Relaxed surfaces of ZrN6Y6F2 (R-3m)

Miller indices refer to the conventional cell with roughly a = 3.4 Å, c = 61.9 Å. A slab's termination, or an adsorbate's site, needn't be the most stable one. Unless it was free, the lattice is the bulk crystal's, which may come from another functional.

A (0001) slab (2 F, 6 N, 6 Y and 1 Zr atoms), relaxed in r2SCAN:
15
Lattice="3.4363 0 0 -1.7181 2.9759 0 0 0 34.2309" pbc="T T F"
F 0 0 7.632
Y 0 1.984 8.863
N 1.718 0.992 10.059
Y 0 0 11.653
N 0 1.984 12.981
Y 1.718 0.992 14.41
N 0 0 15.877
Zr 0 1.984 17.115
N 1.718 0.992 18.354
Y 0 0 19.821
N 0 1.984 21.25
Y 1.718 0.992 22.577
N 0 0 24.172
Y 0 1.984 25.368
F 1.718 0.992 26.599

A (1 0 -1 10) slab (8 F, 24 N, 24 Y and 4 Zr atoms), relaxed in r2SCAN:
60
Lattice="3.4363 0 0 0 22.8961 0 0 0 27.6611" pbc="T T F"
F 0 10.695 7.028
Y 1.718 11.955 7.675
N 0 13.273 8.466
Y 1.718 15.058 8.826
N 0 16.615 9.182
Y 1.718 18.305 9.495
F 1.718 11.16 9.814
N 0 20.062 9.805
Zr 1.718 21.548 10.204
N 0 0.2 10.322
Y 1.718 1.945 10.461
N 0 3.669 10.636
Y 0 12.724 10.677
Y 1.718 5.312 10.857
N 0 7.201 11.088
N 1.718 14.277 11.159
Y 1.718 8.678 11.297
Y 0 16.142 11.508
F 0 10.338 11.684
N 1.718 17.832 11.789
Y 0 19.49 12.123
N 1.718 21.288 12.268
Zr 0 0.023 12.608
N 1.718 1.574 12.753
Y 0 3.319 12.991
F 0 12.539 13.029
N 1.718 5.073 13.148
Y 0 6.743 13.473
Y 1.718 14.042 13.579
N 1.718 8.625 13.655
N 0 15.56 14.006
Y 0 10.143 14.082
Y 1.718 17.442 14.188
N 0 19.112 14.513
F 1.718 11.647 14.632
Y 1.718 20.867 14.67
N 0 22.611 14.908
Zr 1.718 1.266 15.053
N 0 2.897 15.393
Y 1.718 4.696 15.538
N 0 6.353 15.873
F 1.718 13.847 15.977
Y 1.718 8.044 16.153
Y 0 15.507 16.364
N 0 9.908 16.502
N 1.718 16.984 16.573
Y 0 18.874 16.804
Y 1.718 11.461 16.984
N 1.718 20.516 17.025
Y 0 22.24 17.201
N 1.718 1.089 17.339
Zr 0 2.637 17.457
F 0 13.026 17.847
N 1.718 4.124 17.856
Y 0 5.88 18.166
N 1.718 7.571 18.479
Y 0 9.127 18.835
N 1.718 10.913 19.195
Y 0 12.231 19.986
F 1.718 13.49 20.633

A (10-17) slab (8 F, 24 N, 24 Y and 4 Zr atoms), relaxed in r2SCAN:
60
Lattice="3.4363 0 0 -1.7181 21.7726 0 0 0 30.8865" pbc="T T F"
F 0 11.557 6.83
Y 1.718 12.596 7.805
N 0 13.88 8.621
Y 1.718 15.597 9.277
N 0 17.077 9.836
F 1.718 11.708 9.882
Y 1.718 18.673 10.415
Y 0 13.112 10.787
N 0 20.36 10.978
N 1.718 14.501 11.496
Zr 1.718 21.765 11.58
N 1.718 1.507 11.912
Y 0 16.227 12.105
Y 0 3.207 12.297
N 1.718 17.864 12.62
N 1.718 4.89 12.719
F 0 12.17 12.92
Y 0 6.486 13.172
Y 0 19.439 13.184
N 1.718 21.2 13.582
N 1.718 8.315 13.671
Y 1.718 13.771 13.828
Y 0 9.764 14.084
Zr 1.718 0.993 14.153
N 0 2.51 14.512
N 0 15.229 14.465
F 1.718 11.303 14.695
Y 1.718 17.084 14.921
Y 1.718 4.198 14.992
N 0 5.916 15.4
N 0 18.704 15.486
Y 1.718 20.422 15.894
Y 1.718 7.536 15.966
F 1.718 13.317 16.192
N 1.718 0.337 16.375
N 0 9.391 16.422
Zr 0 1.854 16.734
Y 0 14.856 16.803
Y 1.718 10.848 17.059
N 1.718 16.305 17.215
N 1.718 3.42 17.305
Y 0 5.181 17.702
Y 0 18.134 17.714
F 0 12.45 17.966
N 1.718 19.73 18.167
N 1.718 6.756 18.267
Y 0 21.413 18.59
Y 0 8.393 18.782
N 0 1.341 18.974
Zr 1.718 2.855 19.306
N 1.718 10.119 19.39
N 0 4.26 19.908
Y 0 11.508 20.1
Y 1.718 5.947 20.472
F 1.718 12.911 21.005
N 0 7.543 21.05
Y 1.718 9.023 21.609
N 0 10.74 22.265
Y 1.718 12.024 23.081
F 0 13.063 24.056

A (1 0 -1 16) slab (10 F, 30 N, 30 Y and 5 Zr atoms), relaxed in r2SCAN with the first 15 atoms held:
75
Lattice="3.4363 0 0 0 26.0334 0 0 0 25.4767" pbc="T T F"
Y 1.718 1.105 12.42
N 0 25.579 12.368
F 0 2.665 12.472
Y 1.718 23.72 12.546
N 0 22.049 12.58
N 0 15.379 12.704
Zr 1.718 16.962 12.738
Y 1.718 20.328 12.652
Y 1.718 13.596 12.824
N 0 18.545 12.772
Y 1.718 10.203 12.931
N 0 11.874 12.897
F 0 5.226 13.005
Y 1.718 6.786 13.056
N 0 8.345 13.109
F 0 24.912 7.642
N 0 21.83 7.737
Y 1.718 23.32 7.678
F 0 1.938 7.896
N 0 18.387 7.942
Y 1.718 20.018 7.865
Y 1.718 16.703 8.041
Y 1.718 3.356 8.074
Y 1.718 6.734 8.236
N 0 8.337 8.224
Y 1.718 10.091 8.194
N 0 11.9 8.161
N 0 14.981 8.187
Zr 1.718 13.429 8.311
N 0 4.869 8.371
N 1.718 23.713 9.937
Y 0 25.288 9.991
F 1.718 0.798 10.053
N 1.718 20.225 10.176
Y 0 21.884 10.194
F 1.718 3.406 10.379
N 1.718 13.576 10.39
N 1.718 16.754 10.377
Y 0 18.505 10.351
N 1.718 10.099 10.517
Y 0 11.779 10.545
Zr 0 15.226 10.478
Y 0 4.975 10.634
Y 0 8.413 10.612
N 1.718 6.553 10.685
N 1.718 1.337 14.792
Y 0 2.916 14.843
Y 0 22.144 14.932
Y 0 25.511 14.865
Zr 0 18.698 14.999
N 1.718 23.824 14.96
F 1.718 4.484 15.098
Y 0 15.419 15.126
N 1.718 17.17 15.1
N 1.718 20.347 15.087
Y 0 12.04 15.282
N 1.718 13.699 15.3
F 1.718 7.092 15.423
Y 0 8.635 15.486
N 1.718 10.21 15.54
N 0 3.021 17.106
Y 1.718 1.157 17.241
Zr 1.718 20.494 17.166
N 0 18.943 17.289
N 0 22.024 17.316
Y 1.718 23.833 17.282
N 0 25.587 17.253
Y 1.718 4.534 17.402
Y 1.718 17.221 17.436
N 0 15.537 17.535
F 0 5.952 17.581
Y 1.718 13.905 17.612
N 0 12.093 17.74
F 0 9.012 17.834
Y 1.718 10.603 17.799

A (11-29) slab (14 F, 42 N, 42 Y and 7 Zr atoms), relaxed in r2SCAN:
105
Lattice="5.9518 0 0 -0.992 21.2697 0 0 0 26.6341" pbc="T T F"
F 3.461 11.292 7.582
Y 5.139 12.762 7.736
Y 4.343 18.242 7.768
N 0.309 4.173 7.97
Y 2.126 5.263 8.072
N 1.088 13.604 8.42
N 0.086 19.582 8.406
Y -0.147 8.011 8.539
N 3.976 6.879 8.581
Y 2.862 15.088 8.573
Zr 2.037 20.751 8.757
F 1.753 9.308 8.909
N 4.813 0.669 8.972
Y 0.809 2.363 9.006
F -0.123 10.977 8.986
N 4.958 16.592 9.043
Y 2.089 11.854 9.268
N 2.887 3.75 9.491
Y 1.017 17.81 9.465
Y 4.967 4.987 9.554
N 4.032 13.244 9.743
N 3.031 19.212 9.712
N 0.955 6.577 9.945
Zr 4.963 20.504 10.037
Y 2.91 7.827 10.211
Y 0.01 14.701 10.223
N 1.985 0.439 10.326
F 5.06 8.87 10.447
N 2.028 15.927 10.582
Y 3.891 1.935 10.667
F 3.06 10.368 10.872
N -0.036 3.255 11.017
Y 3.979 17.354 11.031
Y 5.035 11.556 11.119
Y 1.96 4.601 11.404
N 0.045 18.784 11.439
N 1.043 12.63 11.518
N 3.917 6.192 11.805
Zr 2 20 11.81
Y 2.999 14.19 11.89
Y -0.057 7.298 12
N 3.967 21.263 12.056
F 1.94 8.476 12.288
N 4.982 15.503 12.281
Y 0.97 1.441 12.362
F -0.079 9.954 12.598
N 2.941 2.889 12.712
Y 1.004 16.897 12.67
Y 2.017 11.025 12.87
N 2.993 18.346 13.007
Y 4.935 4.175 13.053
N 4.014 12.218 13.197
Zr 4.96 19.604 13.317
N 0.946 5.72 13.437
Y 0.025 13.764 13.581
N 0.975 20.863 13.627
Y 2.943 6.913 13.764
N 2.019 15.05 13.922
Y 3.956 1.042 13.965
F 5.039 7.985 14.036
F 3.02 9.463 14.346
Y 3.99 16.498 14.272
N -0.023 2.436 14.353
Y 5.017 10.641 14.634
N 0.001 17.946 14.578
Y 1.961 3.749 14.744
N 1.042 11.747 14.829
Zr 1.968 19.208 14.824
N 3.917 5.309 15.116
Y 3 13.338 15.231
N 3.923 20.425 15.195
Y -0.075 6.383 15.515
Y 0.981 0.584 15.603
N 4.996 14.683 15.617
F 1.9 7.571 15.762
Y 1.069 16.003 15.967
N 2.932 2.012 16.052
F -0.101 9.069 16.187
N 2.975 17.5 16.308
Y 4.95 3.238 16.411
Y 2.05 10.111 16.423
Zr 4.956 18.704 16.597
N 4.005 11.361 16.689
N 0.928 4.695 16.891
N 0.936 19.996 16.922
Y -0.007 12.952 17.081
N 2.073 14.188 17.143
Y 3.943 0.129 17.169
Y 2.87 6.084 17.366
N 0.002 1.346 17.591
F 5.083 6.962 17.648
Y 4.151 15.575 17.628
F 3.207 8.631 17.725
N 0.147 17.27 17.662
Zr 1.93 18.457 17.877
Y 2.098 2.851 18.061
Y 5.106 9.928 18.095
N 0.983 11.059 18.053
N 3.872 4.334 18.214
N 3.882 19.626 18.228
Y 2.834 12.675 18.562
N 4.651 13.765 18.664
Y -0.179 5.176 18.898
Y -0.375 20.966 18.866
F 1.499 6.646 19.052
